Relaxed point defects in SrIr2O6 (P-31m)

Each is one defect in a periodic cell, named by the atoms that it adds and removes. Nearby atoms may have rearranged, and its site needn't be the most stable one. Unless it was free, the lattice is the bulk crystal's, which may come from another functional.

One O vacancy (Ir16O47Sr8, net moment 2 μB), relaxed in r2SCAN:
71
Lattice="-0.0271 0.047 10.6079 8.0034 4.5895 -5.304 -5.1517 8.9229 -5.2488" pbc="T T T"
O 1.809 11.894 -9.004
Ir 2.836 10.613 -7.968
O 3.534 9.099 -6.956
O 6.365 7.362 -6.875
O 1.152 10.665 -6.924
Sr 0.166 9.015 -5.284
O 6.997 6.278 -3.75
O 4.618 4.572 -3.679
O 1.722 6.233 -3.715
O -3.533 6.379 -3.722
O 4.416 7.412 -3.7
O 2.101 9.05 -3.694
O -0.872 7.452 -3.607
O -0.865 10.592 -3.618
O 1.808 11.876 -3.641
Ir 5.298 3.073 -2.663
Ir 5.37 6.1 -2.652
Ir 0.092 6.056 -2.635
Ir 2.728 7.545 -2.648
Ir -2.547 7.612 -2.577
Ir -2.508 10.382 -2.562
Ir 2.814 10.57 -2.624
Ir 0.113 11.959 -2.589
O 3.684 2.851 -1.567
O 0.733 4.529 -1.612
O 6.033 4.593 -1.626
O 3.682 6.218 -1.608
O -4.271 7.416 -1.636
O 1.117 7.373 -1.572
O 3.485 9.063 -1.614
O 1.134 10.663 -1.578
O -1.534 6.28 -1.544
O -1.856 8.999 -1.387
Sr -2.559 4.513 -0.003
Sr 2.661 4.523 0.014
Sr 7.953 4.616 0.026
Sr 0.162 9.02 0.065
O 1.669 2.682 1.552
O -0.599 4.507 1.599
O 4.599 4.544 1.637
O -3.554 6.194 1.601
O 1.742 6.281 1.581
O 7.003 6.318 1.595
O 4.424 7.43 1.609
O 2.125 9.102 1.604
O -0.871 10.713 1.641
O -0.866 7.368 1.667
O -3.241 8.988 1.694
Ir 0.001 2.977 2.618
Ir 0.126 6.037 2.659
Ir 5.366 6.098 2.653
Ir -2.558 7.48 2.697
Ir 2.739 7.598 2.654
O 0.917 1.606 3.626
O -1.633 2.839 3.705
O 0.777 4.505 3.651
O 6.003 4.591 3.688
O -1.572 6.153 3.707
O 3.675 6.247 3.682
O 1.106 7.374 3.725
O 3.685 2.794 3.759
O -4.202 7.277 3.77
O -1.852 9.014 3.764
Sr 7.901 4.655 5.229
Sr -2.621 4.555 5.338
Sr 2.677 4.578 5.303
O 1.683 2.912 6.932
O -0.691 4.584 6.969
Ir 2.655 1.592 7.964
Ir -0.016 3.046 7.965
O 0.963 1.74 9.011
